Relaxed structures from a DFT study of the etch step HF(g) → F (on 1 Pt) + H (on 1 O) (HF splitting its H-F bond, starting over Pt and O) on Pt(111), with a quarter layer of O in fcc hollows (2×2)

They can include metastable forms and reference structures, such as a clean host or a free molecule. Learned potentials proposed many of the starting structures, and made any amorphous part.

A slab (FHO4Pt64), relaxed in r2SCAN+rVV10 with the first 32 atoms held:
70
Lattice="11.1024 0 0 -5.5512 9.615 0 0 0 22.5" pbc="T T F"
Pt 0 1.603 6
Pt 2.776 1.603 6
Pt 5.551 1.603 6
Pt 8.327 1.603 6
Pt -1.388 4.006 6
Pt 1.388 4.006 6
Pt 4.163 4.006 6
Pt 6.939 4.006 6
Pt -2.776 6.41 6
Pt 0 6.41 6
Pt 2.776 6.41 6
Pt 5.551 6.41 6
Pt -4.163 8.814 6
Pt -1.388 8.814 6
Pt 1.388 8.814 6
Pt 4.163 8.814 6
Pt 1.388 0.801 8.266
Pt 4.163 0.801 8.266
Pt 6.939 0.801 8.266
Pt 9.715 0.801 8.266
Pt 0 3.205 8.266
Pt 2.776 3.205 8.266
Pt 5.551 3.205 8.266
Pt 8.327 3.205 8.266
Pt -1.388 5.609 8.266
Pt 1.388 5.609 8.266
Pt 4.163 5.609 8.266
Pt 6.939 5.609 8.266
Pt -2.776 8.012 8.266
Pt 0 8.012 8.266
Pt 2.776 8.012 8.266
Pt 5.551 8.012 8.266
Pt -0.005 0.007 10.501
Pt 2.78 0.007 10.502
Pt 5.548 0.002 10.505
Pt 8.331 0.003 10.504
Pt 4.164 2.396 10.503
Pt 9.713 2.396 10.502
Pt 0.005 4.807 10.497
Pt 2.77 4.807 10.497
Pt 5.557 4.81 10.502
Pt 8.321 4.809 10.501
Pt 1.388 7.207 10.495
Pt 6.939 7.207 10.501
Pt 1.388 2.406 10.624
Pt 6.939 2.403 10.616
Pt -1.394 7.213 10.61
Pt 4.17 7.213 10.611
Pt -1.387 4.005 12.73
Pt 4.163 4.005 12.729
Pt -4.164 8.818 12.73
Pt 1.388 8.811 12.74
Pt -0.06 6.438 12.83
Pt 2.835 6.438 12.831
Pt 0.051 1.634 12.87
Pt 2.724 1.634 12.871
Pt 5.605 1.633 12.869
Pt 8.275 1.631 12.869
Pt 1.388 3.949 12.87
Pt 6.94 3.944 12.865
Pt -2.729 6.438 12.863
Pt 5.504 6.44 12.862
Pt -1.392 8.753 12.861
Pt 4.167 8.755 12.862
O 4.164 0.797 13.995
O 9.715 0.798 13.999
O 1.387 5.64 14.012
O 6.937 5.607 13.999
H 1.386 7.034 15.268
F 1.386 7.937 15.511
